Relaxed surfaces of Ag4TeO5 (C2/c)

Miller indices refer to the conventional cell with roughly a = 16.0 Å, b = 6.3 Å, c = 11.3 Å, beta = 105.1°. A slab's termination, or an adsorbate's site, needn't be the most stable one. Unless it was free, the lattice is the bulk crystal's, which may come from another functional.

A (201) slab (32 Ag, 40 O and 8 Te atoms), relaxed in r2SCAN+rVV10 with the first 31 atoms held:
80
Lattice="6.2126 0 0 -3.1063 15.3592 0 0 0 25.5008" pbc="T T F"
Ag -0.714 4.892 10.558
Ag 1.451 0.461 10.662
Te 1.416 8.796 10.974
O 2.218 10.53 11.031
Ag -2.604 12.932 11.248
Te 4.523 1.709 11.521
O 2.218 15.335 11.464
Ag -1.655 10.044 11.834
Ag 2.392 5.613 11.937
O 2.947 8.055 11.857
O 3.9 3.593 11.97
Ag 0.815 13.883 12.338
O 3.017 1.01 12.491
Ag 1.553 2.825 12.65
O 0.448 8.867 12.608
O -0.448 12.143 12.692
O 0.089 4.641 12.809
Ag -0.815 7.128 12.962
O 5.419 2.058 13.33
Ag 0.714 0.038 13.362
O 3.265 12.955 13.443
Ag 1.655 10.966 13.466
Te 4.796 3.941 13.778
O 3.994 5.676 13.836
Ag 2.604 8.078 14.052
O 3.994 10.48 14.269
Te -1.416 12.214 14.326
Ag 1.655 5.19 14.638
Ag 3.821 0.759 14.742
O 3.265 3.201 14.661
Ag -0.815 9.028 15.142
O -0.211 14.171 7.053
O -1.332 11.653 7.324
O -2.785 14.715 7.455
O -0.004 7.518 7.753
Ag -0.336 9.682 7.765
Te -1.636 13.348 8.05
Ag 1.458 13.271 7.968
Ag 4.624 5.995 8.052
Ag 3.261 0.497 8.341
Te 1.569 6.608 8.514
O 0.563 4.962 8.613
Ag 3.278 10.343 8.581
Ag -0.19 1.068 8.662
O 3.108 12.577 9.069
O 2.341 8.512 9.208
O 3.04 5.668 9.582
Ag 1.941 3.529 9.697
O -0.783 13.688 9.714
O 3.431 1.853 9.925
O -0.13 9.559 10.097
Ag 4.577 7.666 10.201
Ag 0.552 11.901 10.268
O 0.794 6.963 10.425
O -0.208 2.385 10.493
O -0.737 14.034 14.824
O 0.119 11.463 15.225
Ag 1.594 13.428 15.175
O -0.422 4.154 15.374
O 0.748 7.518 15.429
O 3.1 15.154 15.545
O -2.353 12.533 16.122
Ag 4.356 5.722 16.446
Ag 2.457 10.716 16.364
Te -1.7 14.432 16.618
O 2.382 0.724 16.686
Ag 4.021 2.777 16.792
O 2.915 8.497 16.754
Te 1.308 7.556 17.21
O 2.283 5.921 17.352
Ag 0.751 1.814 17.572
Ag -0.106 11.305 17.557
O -0.371 13.508 17.629
Ag 0.657 4.518 17.792
Ag -1.5 8.723 17.84
Ag 1.466 14.511 17.804
O -0.182 6.638 17.963
O 0.637 9.203 17.955
O -2.709 14.88 18.168
O 5.542 3.055 18.272

A (31-1) slab (80 Ag, 100 O and 20 Te atoms), relaxed in r2SCAN+rVV10 with the first 76 atoms held:
200
Lattice="12.2571 0 0 5.6246 10.969 0 0 0 34.1839" pbc="T T F"
O 8.938 1.859 13.193
O 9.053 10.5 13.415
Ag 3.138 3.375 13.564
O 4.739 1.906 13.736
Te 10.374 0.767 13.826
Ag 14.017 9.002 13.784
O 5.333 5.139 13.902
O 14.059 5.093 13.882
Te 6.849 6.28 14.001
Ag 11.943 3.806 14.087
O 8.519 7.399 14.398
Ag 10.957 9.017 14.51
Ag 7.017 1.181 14.676
Ag 3.545 6.688 14.807
O 17.545 10.881 14.832
O 5.826 7.629 14.912
O 14.772 10.754 14.923
Ag 8.617 3.488 15.041
Ag 7.351 9.469 15.162
O 1.197 2.203 15.28
O 10.143 5.328 15.291
O 10.681 2.076 15.371
Ag 12.424 6.269 15.396
Ag 3.327 0.807 15.527
Ag 5.012 3.94 15.693
O 7.449 5.558 15.805
Ag 16.283 9.151 16.116
Te 9.119 6.677 16.202
O 10.636 7.818 16.301
O 14.167 7.864 16.321
Te 12.227 1.221 16.377
Ag 14.208 3.956 16.419
O 5.605 0.082 16.467
Ag 12.831 9.582 16.639
O 6.916 2.457 16.788
O 1.406 0.129 17.01
Ag 8.939 1.325 17.092
O 3.227 5.635 17.118
Ag 5.623 6.81 17.092
O 8.018 7.985 17.066
O 4.215 2.521 17.174
O 10.962 0.194 17.396
Ag 10.672 4.037 17.545
O 12.272 2.569 17.716
Te 5.65 1.429 17.807
Ag 9.294 9.664 17.765
O 9.335 5.756 17.863
O 12.866 5.802 17.883
Te 14.383 6.943 17.982
Ag 7.22 4.469 18.067
O 16.053 8.061 18.379
Ag 6.233 9.679 18.49
Ag 2.293 1.844 18.657
O 7.197 0.574 18.813
Ag 11.079 7.35 18.787
O 4.424 0.448 18.904
O 13.359 8.292 18.893
Ag 3.894 4.15 19.022
Ag 14.885 10.132 19.143
O 8.731 2.865 19.261
O 5.42 5.991 19.272
O 5.958 2.739 19.352
Ag 7.7 6.932 19.377
Ag 10.861 1.469 19.508
Ag 12.546 4.603 19.674
O 14.983 6.221 19.786
Ag 11.559 9.814 20.097
Te 4.396 7.339 20.183
O 5.913 8.48 20.281
O 9.444 8.527 20.302
O 0.882 0.744 20.448
Te 7.504 1.884 20.358
Ag 9.485 4.618 20.399
Ag 8.107 10.245 20.62
O 2.193 3.12 20.769
O 8.939 0.792 20.991
O 14.561 9.389 7.214
O 7.649 0.865 7.52
O 10.733 0.427 7.7
O 6.777 3.676 7.656
Ag 9.016 4.21 7.898
O 4.305 4.801 7.91
O 7.656 6.24 7.867
Ag 16.159 8.212 7.856
Ag 5.961 10.291 7.941
Ag 12.977 8.101 7.961
Ag 5.71 1.413 8.229
Te 6.086 5.307 8.293
Te 9.015 0.003 8.361
O 11.297 6.812 8.361
O 8.157 9.878 8.481
Ag 2.147 3.217 8.566
O 3.653 1.471 8.793
Ag 11.18 2.528 8.827
Ag 9.148 7.823 8.818
O 5.291 7.04 8.87
O 12.492 4.354 8.991
Ag 15.044 5.896 9.065
O 1.098 1.156 9.53
O 9.349 1.36 9.728
O 14.091 9.823 9.793
Te 2.724 0.185 9.869
Ag 7.593 2.769 9.883
O 9.986 4.685 9.937
Te 11.574 5.762 9.906
Ag 6.417 8.423 9.999
O 6.333 4.825 10.117
Ag 4.358 3.286 10.333
O 13.348 6.707 10.332
Ag 15.728 8.526 10.624
Ag 11.581 0.165 10.679
O 10.018 10.379 10.702
Ag 8.274 6.016 10.912
O 10.634 7.1 10.947
Ag 12.108 8.94 10.939
O 7.339 10.02 11.099
Ag 13.16 2.829 11.212
O 5.868 1.634 11.314
O 2.54 4.586 11.333
Ag 4.786 5.85 11.404
O 3.079 1.443 11.468
Ag 7.954 0.304 11.578
Ag 9.796 3.311 11.697
O 12.125 4.962 11.746
Ag 8.927 8.479 12.09
Te 13.83 5.984 12.199
O 15.388 7.084 12.34
Te 4.658 0.572 12.361
O 6.676 7.229 12.359
O 15.941 10.359 12.5
Ag 6.621 3.298 12.575
O 11.624 1.771 12.787
Ag 5.317 8.917 12.776
O 12.777 7.352 13.015
O 11.715 10.422 12.961
Ag 1.389 0.591 13.128
Ag 10.418 6.181 13.116
O 7.955 4.967 13.15
O 15.548 8.653 21.034
Ag 4.231 2.059 21.056
Ag 13.084 7.439 21.068
O 11.787 3.198 21.223
O 10.726 6.268 21.169
O 6.254 0.88 21.397
Ag 5.929 4.703 21.407
Ag 16.882 10.322 21.609
O 7.561 3.261 21.684
Te 13.219 2.078 21.823
O 4.569 6.391 21.825
O 8.114 6.535 21.844
Te 9.673 7.636 21.984
Ag 14.576 5.141 22.094
O 11.378 8.658 22.438
Ag 13.706 10.309 22.487
Ag 9.924 2.347 22.605
O 2.541 1.208 22.716
Ag 6.46 7.77 22.78
O 12.01 1.017 22.87
O 8.706 9.033 22.851
Ag 10.343 10.791 22.972
O 3.906 3.599 23.085
Ag 11.394 4.68 23.245
O 12.869 6.519 23.237
Ag 15.229 7.604 23.272
Ag 6.296 2.486 23.505
O 13.485 3.241 23.482
Ag 7.775 5.094 23.56
O 10.154 6.913 23.852
Ag 6.888 10.334 23.851
O 4.912 8.794 24.067
Ag 4.828 5.196 24.184
O 13.516 8.935 24.247
Te 2.897 2.466 24.315
Te 11.928 7.858 24.278
Ag 15.91 10.851 24.301
O 9.412 3.797 24.391
O 8.529 1.291 24.456
O 4.523 1.495 24.654
Ag 8.458 7.724 25.119
O 11.01 9.266 25.192
O 5.954 6.579 25.313
Ag 6.698 0.123 25.357
O 1.968 1.179 25.391
Ag 14.354 5.796 25.366
Ag 9.098 10.402 25.618
O 3.088 3.741 25.702
Te 8.862 2.648 25.823
O 12.206 6.807 25.823
Te 5.159 8.313 25.891
Ag 12.167 1.238 25.955
Ag 5.284 3.329 26.242
Ag 10.525 5.518 26.223
Ag 7.344 5.407 26.328
O 15.847 7.38 26.316
O 6.94 8.818 26.274
Ag 14.486 9.41 26.286
O 7.145 2.224 26.484
O 16.725 9.944 26.528
O 10.229 1.785 26.664
O 8.941 4.23 26.97

A (110) slab (32 Ag, 40 O and 8 Te atoms), relaxed in r2SCAN+rVV10 with the first 31 atoms held:
80
Lattice="8.5465 0 0 -2.7379 10.8727 0 0 0 27.058" pbc="T T F"
O 3.818 4.631 11.276
O 3.565 1.361 11.614
Ag 3.735 8.57 11.718
O 2.131 6.781 11.78
Ag 5.495 10.784 11.832
Ag 1.492 2.98 11.937
O 6.454 4.397 12.185
Ag -0.001 5.79 12.535
O 5.095 6.69 12.665
O 1.872 9.922 12.748
Te 2.844 0.055 12.827
O 6.348 1.225 12.96
Ag 4.585 3.003 13.043
Ag -1.871 8.2 13.063
O 1.369 1.202 13.226
Ag 2.904 5.436 13.529
O 4.44 9.671 13.832
Ag 7.679 2.672 13.995
Ag 1.224 7.87 14.015
O -0.54 9.648 14.098
Te 2.964 10.818 14.231
O 3.937 0.951 14.31
O 0.714 4.182 14.393
Ag 5.81 5.082 14.523
O -0.646 6.476 14.873
Ag 4.317 7.893 15.121
Ag 0.313 0.088 15.226
Ag 2.073 2.303 15.34
O 3.677 4.092 15.278
O 2.243 9.512 15.444
O 1.99 6.242 15.782
O 7.506 1.847 7.041
O 1.387 0.992 7.831
O 5.634 9.638 7.882
Te 8.092 0.561 8.249
Ag 6.685 3.339 8.201
Ag 1.865 3.003 8.286
O 2.956 4.749 8.645
O 6.235 0.141 8.707
Ag 2.995 8.923 8.915
Ag -0.435 5.693 8.977
O 1.616 7.103 9.11
O 5.922 4.794 9.449
Ag 6.335 8.47 9.464
Ag 2.601 0.63 9.615
Ag 4.331 2.874 9.625
O -0.132 1.208 10.01
O 4.238 6.825 10.031
Te 2.515 5.77 10.17
Ag 0.62 8.505 10.459
O 1.032 4.623 10.572
Ag 5.51 0.466 10.696
O -1.55 6.894 10.762
Ag 7.328 2.832 10.949
Te 5.533 5.704 11.098
O -0.66 9.968 11.365
O 6.497 0.867 15.678
Te 0.271 5.184 16.006
Ag -1.506 7.944 16.211
Ag 5.331 2.589 16.382
O 7.444 3.894 16.352
O 4.777 6.263 16.415
Ag 0.662 10.265 16.68
Te 3.282 5.175 16.882
O 5.763 9.485 16.995
O 1.596 4.12 17.094
O 1.695 0.626 17.371
O -0.238 6.215 17.513
Ag 3.442 9.789 17.459
Ag -0.456 2.217 17.597
Ag 3.098 2.1 18.013
O 4.296 3.948 17.959
Ag 6.292 5.398 18.126
Ag 1.266 7.9 18.227
O 2.856 6.287 18.381
Te -1.957 10.144 18.574
O -0.226 9.467 18.839
Ag 4.368 7.616 18.915
O 8.185 0.661 19.067
O 5.792 8.862 19.687

A (021) slab (64 Ag, 80 O and 16 Te atoms), relaxed in r2SCAN+rVV10 with the first 63 atoms held:
160
Lattice="12.327 0 0 -6.4889 14.542 0 0 0 28.3808" pbc="T T F"
Ag 9.084 2.92 11.2
Ag 6.857 9.02 11.33
O 0.232 4.534 12.217
O 9.821 5.084 12.224
O -0.757 7.152 12.166
O 8.009 0.895 12.25
O 6.973 3.491 12.38
O 11.012 2.239 12.462
Ag 4.759 4.72 12.529
O 1.397 1.929 12.577
Te 1.152 13.463 12.57
Ag 3.702 7.62 12.698
Te 6.252 1.777 12.825
O 6.007 13.312 12.818
Ag 2.645 10.52 12.866
O -3.609 13.002 12.933
O 0.431 11.75 13.015
O -0.606 14.346 13.145
O 8.16 8.089 13.229
O -2.417 10.156 13.171
O 7.171 10.706 13.178
O 4.545 2.332 13.449
O 2.88 5.72 13.783
Ag -0.513 9.294 13.927
O 1.563 8.509 14.022
Ag 0.547 6.22 14.065
Ag 6.534 6.909 14.124
Te -5.1 12.54 14.055
Ag -0.226 0.887 14.218
Ag 1.973 3.265 14.199
Ag -1.231 3.81 14.19
Ag 7.892 4.356 14.182
Ag -2.236 6.733 14.162
Ag 5.057 9.842 14.185
Ag -1.68 12.321 14.195
Ag 3.332 0.712 14.256
Ag 9.319 1.4 14.315
Te -3.85 9.622 14.326
O 1.813 13.653 14.358
Ag 3.89 12.868 14.454
O 6.985 1.901 14.598
O 5.321 5.289 14.932
O 3.982 7.817 15.236
O -3.795 11.456 15.202
O 5.794 12.006 15.209
O -4.784 14.073 15.152
O 6.985 9.16 15.447
O 2.946 10.413 15.366
Ag 0.731 11.642 15.515
Te 3.613 5.843 15.556
O -2.63 8.85 15.562
Ag 6.164 0 15.683
O 8.469 5.692 15.804
Te 2.225 8.699 15.811
Ag 5.107 2.9 15.852
O -1.147 5.382 15.919
O 2.892 4.129 16.001
O 1.856 6.725 16.131
O 10.622 0.469 16.215
O 0.045 2.536 16.157
O 9.633 3.086 16.164
Ag -3.481 13.142 17.051
Ag 0.782 4.7 17.181
O -1.98 9.129 7.842
O -4.107 10.609 7.812
O -0.75 11.597 8.036
O 2.721 9.237 8.12
Ag 0.891 10.288 8.183
Ag 8.432 8.073 8.422
Te -2.394 10.885 8.536
O 8.237 2.437 8.694
O 7.041 6.402 8.679
Ag -0.552 7.878 8.828
O 4.602 4.989 8.881
Ag 2.25 5.073 8.902
O 5.362 8.492 8.876
Ag 6.459 10.936 8.866
Ag 8.642 4.584 9.008
Ag 10.257 1.684 9.055
O -2.994 12.571 9.281
Te 5.331 6.617 9.415
O 4.385 11.064 9.457
Ag 7.702 0.603 9.643
Ag 6.182 3.355 9.571
Te 3.66 9.278 9.723
Ag 2.298 12.293 9.661
O -2.329 6.272 9.783
O 0.424 6.192 9.93
O 3.483 7.228 9.941
O -1.01 3.8 10.146
O -0.128 1.156 10.22
O 1.718 3.249 10.266
O -2.345 10.179 10.292
Ag -1.82 13.993 10.409
O 2.126 9.89 10.689
O 0.518 13.354 10.741
Ag 3.551 2.391 10.897
O 5.532 1.53 11.021
Te -1.059 5.593 11.024
Ag -4.145 11.603 11.077
O 5.822 6.425 11.212
Ag -2.856 8.224 11.207
Te 0.196 2.7 11.304
Ag 0.739 8.444 11.345
Ag -4.538 14.469 11.33
Ag 4.143 14.519 11.269
O 4.608 9.233 11.428
Ag -0.718 11.004 11.363
Ag 5.237 11.822 11.387
Ag 2.273 5.609 11.521
Ag 7.891 5.817 11.54
O 2.886 12.897 11.992
O 0.484 9.257 16.368
Ag 1.925 1.792 16.837
O -1.218 12.832 16.892
Ag -1.887 10.308 17.024
Ag 4.057 11.192 17.036
O 3.905 0.984 17.065
Te 9.663 4.907 17.072
Ag -0.763 7.64 17.112
Ag 7.919 7.686 17.076
Ag 2.62 13.744 17.068
Ag -6.104 13.939 17.188
Te 10.894 2.025 17.345
Ag 7.516 10.551 17.316
O 4.325 6.091 17.353
Ag 6.312 5.26 17.524
O 2.848 8.808 17.638
O 1.251 12.254 17.699
Ag 7.4 2.336 17.859
Ag 5.195 8.136 18.002
O 8.156 4.423 18.137
O -2.33 6.47 18.14
O 5.727 11.977 18.085
O -1.448 3.821 18.227
O 6.301 0.373 18.338
O 9.473 1.386 18.443
O -0.134 1.353 18.584
Te -0.317 12.864 18.621
Ag 2.137 7.026 18.748
Ag 1.063 9.863 18.72
Te 4.459 0.987 18.853
Ag 3.51 4.28 18.902
O -1.024 11.075 18.933
O 5.116 2.711 19.051
O 6.343 9.582 19.113
Ag -0.425 5.94 19.326
Ag 1.09 3.048 19.404
O -2.041 13.642 19.412
Ag -3.097 11.205 19.536
Ag 3.966 14.322 19.563
O 2.802 1.208 19.693
O 1.593 5.21 19.732
Te 5.748 11.276 19.841
Ag -5.071 14.091 19.99
Ag 2.454 11.926 20.167
O 0.605 12.953 20.23
O 4.08 10.591 20.299
O 5.339 13.031 20.546
O -4.868 11.552 20.57

A (20-1) slab (64 Ag, 80 O and 16 Te atoms), relaxed in r2SCAN+rVV10 with the first 66 atoms held:
160
Lattice="12.4252 0 0 3.1063 11.9292 0 0 0 28.8435" pbc="T T F"
Ag 7.868 7.03 11.522
Ag 14.081 7.03 11.522
O 3.265 11.842 11.848
O 9.478 11.842 11.848
Ag 2.392 4.346 12.042
Ag 8.605 4.346 12.042
Te 1.69 0.995 12.244
Te 7.903 0.995 12.244
O 5.764 8.159 12.365
O 11.977 8.159 12.365
O 3.196 2.144 12.572
O 9.408 2.144 12.572
Ag 3.609 9.785 12.616
Ag 9.821 9.785 12.616
O 6.302 5.497 12.66
O 12.515 5.497 12.66
O 5.764 11.412 12.867
O 11.977 11.412 12.867
Te 4.796 6.646 12.988
Te 11.009 6.646 12.988
Ag 5.498 3.295 13.19
Ag 11.711 3.295 13.19
O 3.265 7.728 13.385
O 9.478 7.728 13.385
Ag 4.762 0.611 13.711
Ag 10.974 0.611 13.711
O 0.888 1.531 13.894
O 7.101 1.531 13.894
O 3.9 5.064 13.932
O 10.113 5.064 13.932
Ag 7.028 9.083 13.881
Ag 13.241 9.083 13.881
Ag 1.553 5.965 14.422
Ag 7.766 5.965 14.422
O 5.419 6.865 14.912
O 11.631 6.865 14.912
O 8.431 10.399 14.949
O 14.644 10.399 14.949
Ag 2.291 2.846 14.963
Ag 8.504 2.846 14.963
Ag 4.557 11.318 15.133
Ag 10.77 11.318 15.133
O 6.054 4.201 15.459
O 12.266 4.201 15.459
Ag 3.821 8.635 15.653
Ag 10.033 8.635 15.653
Te 4.523 5.283 15.855
Te 10.735 5.283 15.855
O 3.555 0.518 15.976
O 9.767 0.518 15.976
Ag 5.71 2.144 16.227
Ag 11.923 2.144 16.227
O 3.017 6.433 16.183
O 9.23 6.433 16.183
O 6.123 9.785 16.271
O 12.336 9.785 16.271
O 3.555 3.771 16.478
O 9.767 3.771 16.478
Te 7.629 10.935 16.599
Te 13.842 10.935 16.599
Ag 6.927 7.583 16.801
Ag 13.139 7.583 16.801
O 6.054 0.087 16.996
O 12.266 0.087 16.996
Ag 1.451 4.899 17.321
Ag 7.664 4.899 17.321
O 8.639 9.697 7.246
O 13.497 7.118 7.332
O 12.797 9.771 7.345
Ag 10.728 9.563 7.352
O 2.36 1.685 7.821
O 8.709 1.885 7.839
Ag 11.45 6.754 7.852
Ag 12.484 11.8 7.886
O 2.942 9.955 7.978
O 7.002 6.874 8.087
Ag 5.926 11.513 8.13
Ag 4.497 2.54 8.168
Ag 10.734 3.021 8.222
Te 14.086 8.637 8.24
Ag 4.904 6.929 8.298
Te 7.844 8.512 8.431
O 9.485 7.423 8.5
O 6.185 9.432 8.497
O 6.539 3.744 8.735
O 12.889 3.882 8.713
O 6.209 1.088 8.983
Ag 8.854 5.414 9.014
O 12.274 1.29 9.063
Ag 2.355 5.461 9.122
O 3.021 7.529 9.086
Te 1.418 2.316 9.334
Te 7.621 2.309 9.333
Ag 9.923 10.939 9.631
O 2.892 3.44 9.822
Ag 3.197 11.022 9.806
O 9.028 3.498 9.919
O 13.227 8.702 9.913
Ag 5.396 4.823 10.202
Ag 11.752 5 10.168
Ag 10.89 8.383 10.174
O 8.284 9.026 10.221
Ag 4.797 8.816 10.298
O 2.301 0.743 10.376
O 8.564 0.753 10.371
Ag 4.658 1.512 10.801
Ag 10.852 1.744 10.823
Ag 12.953 10.453 11.145
O 6.95 2.503 11.299
O 0.781 2.557 11.319
O 10.266 6.146 11.307
Ag 6.993 10.488 11.27
O 4.024 6.084 11.356
O 5.295 5.845 17.487
O 11.478 5.783 17.537
O 8.538 9.373 17.525
O 14.794 9.426 17.545
Ag 2.326 1.441 17.573
Ag 8.791 1.476 17.699
Ag 10.892 10.185 18.02
Ag 4.66 10.418 18.043
Ag 4.522 3.113 18.545
O 7.018 11.186 18.468
O 13.18 11.176 18.473
O 1.035 2.903 18.622
Ag 3.923 7.106 18.642
Ag 10.854 3.546 18.67
Ag 9.992 6.929 18.675
O 8.518 3.227 18.93
O 12.716 8.432 18.925
Ag 6.122 0.907 19.038
O 6.427 8.489 19.021
Ag 11.821 0.99 19.212
Te 7.9 9.613 19.509
Te 14.123 9.62 19.511
Ag 6.964 6.468 19.721
O 6.298 4.401 19.757
Ag 12.89 6.515 19.829
O 9.47 10.639 19.78
O 3.11 10.841 19.86
O 8.855 8.048 20.131
O 2.78 8.186 20.109
O 3.134 2.497 20.346
O 12.259 4.507 20.344
Te 1.475 3.417 20.412
Ag 4.415 5 20.545
Te 7.658 3.292 20.604
Ag 11.01 8.908 20.621
Ag 3.393 0.416 20.713
Ag 4.822 9.389 20.675
O 2.317 5.055 20.757
O 6.377 1.974 20.866
Ag 9.26 0.13 20.958
Ag 10.294 5.175 20.992
O 13.036 10.044 21.004
O 6.959 10.244 21.023
O 8.948 2.158 21.499
Ag 11.016 2.366 21.491
O 8.247 4.812 21.512
O 0.68 2.232 21.597

A (22-1) slab (64 Ag, 80 O and 16 Te atoms), relaxed in r2SCAN+rVV10 with the first 70 atoms held:
160
Lattice="8.5465 0 0 0.8126 21.9461 0 0 0 28.2812" pbc="T T F"
Ag 3.55 16.781 12.025
Ag 7.004 8.414 12.114
O 3.937 1.123 12.154
O 1.99 6.615 12.185
Ag 5.043 13.912 12.185
Te 5.702 0.132 12.342
O 3.677 4.407 12.264
O 7.116 12.265 12.298
O 7.99 20.866 12.257
O 3.011 20.913 12.521
Te 0.247 5.638 12.636
O 5.627 10.006 12.676
Ag 2.073 2.697 12.792
O 4.775 6.833 12.874
Ag 3.237 10.924 12.889
Ag 4.774 19.176 12.907
Ag 6.455 16.7 13.077
Ag 8.135 14.224 13.246
Ag 0.313 0.531 13.264
O 7.322 4.621 13.279
Ag 1.477 8.757 13.361
O 6.47 1.448 13.477
Te 3.304 5.817 13.517
O 1.352 12.487 13.632
Te 6.395 11.323 13.811
O 8.42 7.047 13.889
O 4.919 12.535 13.896
O 5.794 21.135 13.855
Ag 5.093 3.041 14.039
O 1.56 4.84 13.968
O 8.16 10.332 13.999
Ag 7.867 19.488 13.968
Ag 0.814 16.62 14.128
O 2.905 18.056 14.101
O 4.264 15.717 14.24
Ag 2.684 14.155 14.251
Ag 3.144 0.481 14.503
O 2.837 7.192 14.767
Ag 4.418 8.754 14.755
O 4.196 4.853 14.906
Ag 6.287 6.289 14.878
Ag 7.781 3.421 15.039
O 7.487 12.577 15.007
O 5.541 18.069 15.039
Ag 2.008 19.868 14.967
O 2.182 10.374 15.111
O 7.228 15.862 15.117
O 1.307 1.774 15.152
Te 0.706 11.586 15.195
O 5.749 10.422 15.374
Te 3.798 17.092 15.489
O 9.178 21.461 15.529
Ag 5.624 14.152 15.646
Ag 5.975 0.432 15.743
O 8.326 18.288 15.728
Ag 7.512 8.685 15.761
Ag 0.646 6.209 15.93
Ag 2.327 3.733 16.1
Ag 3.864 11.985 16.117
O 2.326 16.076 16.132
Ag 5.028 20.212 16.214
O 1.474 12.903 16.331
Te 6.854 17.271 16.371
O 4.09 1.996 16.486
Te 0.586 0.831 16.665
O 7.657 2.043 16.749
O 8.532 10.644 16.708
O 3.424 18.502 16.743
Ag 2.058 8.997 16.822
Ag 3.552 6.128 16.982
O 3.793 11.494 8.018
Ag 6.45 18.749 8.142
O 7.8 20.432 8.197
Ag 5.175 12.973 8.368
O 5.255 16.843 8.38
O 6.713 14.395 8.521
Ag 3.188 15.746 8.654
Ag 6.092 21.592 8.753
O 1.184 11.268 8.937
Ag 0.764 19.108 8.982
Ag 8.33 12.975 9.157
O 7.863 16.832 9.242
O 3.795 9.07 9.312
O 3.565 0.886 9.472
Te 2.888 10.707 9.455
O 1.293 14.841 9.477
Te 6.219 15.829 9.691
O 2.994 20.413 9.799
Ag 8.926 21.669 9.826
Ag 2.007 2.898 9.929
O 1.923 17.466 9.881
Ag 4.195 18.585 9.871
Ag 3.22 5.373 10.223
Ag 4.733 2.781 10.344
O 4.723 14.835 10.313
Ag 6.053 11.459 10.438
Ag 0.698 8.202 10.568
Te 0.637 16.229 10.61
O 6.35 1.105 10.794
O 3.73 11.803 10.754
Ag 7.144 19.116 10.83
O 1.243 0.954 10.946
Te 3.626 21.788 10.907
O 1.949 9.864 11.041
O 5.729 17.207 11.011
Ag 4.192 8.054 11.128
O 7.549 15.14 11.082
O 7.856 6.567 11.223
Ag 2.385 13.519 11.183
O 5.448 20.845 11.16
Ag 5.831 5.146 11.344
Ag 7.617 2.763 11.367
O 0.694 4.227 11.384
Ag 8.794 11.215 11.4
O 8.634 17.604 11.871
Ag 1.651 19.234 11.899
O 1.609 15.449 12.089
Ag 8.844 14.646 16.689
O 5.122 16.343 16.844
O 5.712 7.266 16.888
O 3.132 21.784 16.906
Ag 5.455 3.68 17.099
O 7.228 5.077 17.06
Ag 1.314 17.951 17.462
Ag 3.09 14.491 17.617
O 6.473 18.701 17.601
Ag 7.923 20.282 17.622
Ag 4.894 9.093 17.695
Ag 6.873 11.661 17.696
O 7.848 16.35 17.739
O 8.251 7.52 17.897
Te 3.418 1.11 17.995
O 1.657 2 17.998
O 1.53 5.412 17.956
O 3.664 10.778 18.077
O 5.106 13.169 18.216
O 9.203 21.903 18.208
Ag 6.616 14.626 18.324
Te 6.648 6.398 18.355
O 5.292 21.573 18.412
Ag 8.544 3.651 18.475
O 2.461 7.877 18.543
Ag 1.115 11.568 18.575
Ag 6.449 1.25 18.661
Ag 4.494 19.231 18.665
O 5.243 5.242 18.864
O 4.119 2.204 19.324
Te 1.051 6.803 19.26
O 2.736 13.086 19.338
Ag 3.081 4.16 19.547
Te 4.222 11.897 19.472
O 6.028 7.763 19.551
O 7.987 5.704 19.679
Ag 7.452 9.648 19.767
O 5.988 11.306 19.837
Ag 4.105 7.023 20.167
O 0.489 8.229 20.415
O 2.193 5.995 20.538
Ag 2.002 9.673 20.534
O 3.524 11.004 20.954
